Crystal record: PbAg2S2 (I41/amd)

This crystal was built from SrAg2S2 (I41/amd; itself a constructed crystal) by replacing Sr by Pb.

The geometry is from HSE06 (VASP, 450 eV cutoff) under symmetry constraints. Single-point runs followed with HLE17 (VASP). Values from r2SCAN (VASP) and the machine-learned potential SevenNet-0 follow a separate relaxation.

Computing times, on virtual CPUs of a shared AMD EPYC server
Method | k-points | One run
HSE06 (VASP) | 3×3×3 | 9.2 min on 16 CPUs
r2SCAN (VASP) | 6×6×6 | 5.1 min on 2 CPUs
mBJ (VASP) | 6×6×6 | 7 min on 1 CPU
HLE17 (VASP) | 6×6×6 | 6 min on 2 CPUs
SevenNet-0 | n/a | under 1 s on 1 CPU
One run is the wall time to compute the 10-atom cell from scratch, at fixed geometry with those k-points, plus any analysis of its bands, orbitals and charges, which differs between methods. Semilocal runs correct the energies, forces and stresses of HSE06 (VASP) for a coarse k-mesh, and a single run's time leaves them out.

A machine-learned potential finds that this structure, once disturbed, distorts and gains at least 9 meV per atom. Spin-orbit coupling is left out of the properties listed below, though the crystal holds Pb. The formation energy's elemental references include the S8 molecule. HLE17 is the meta-GGA TPSS with its exchange raised by a quarter and its correlation halved, for band gaps. The HSE06 k-mesh is coarse, which can put its gap about 0.05 eV off.

Property | HSE06 | r2SCAN | SevenNet-0 | HLE17
Band gap (eV) | 1.81 | 1.45 | n/a | 1.98
Formation energy (eV/atom) | −0.277 | −0.316 | −0.236 | n/a
Volume per atom (Å³) | 23.87 | 23.55 | 24.27 | n/a
Harmonic-mean electron mass (m_e) | n/a | 0.229 | n/a | 0.287
Harmonic-mean hole mass (m_e) | n/a | 0.31 | n/a | 0.43

In HSE06 the gap is direct. PBEsol in the program GPAW disagrees on the band gap, giving 0.89 eV.

At 0 K, SevenNet-0 finds it unstable, with imaginary vibration at the zone centre (down to 34i cm⁻¹).

The crystal is tetragonal, I41/amd (No. 141, origin choice 1), with a = 6.096 Å, c = 12.845 Å. Its sites are S 8e (0, 0, 0.2322); Pb 4a (0, 0, 0); Ag 8d (1/4, 0, 0.3750). Pb has 6 S at 2.98 to 3.06 Å.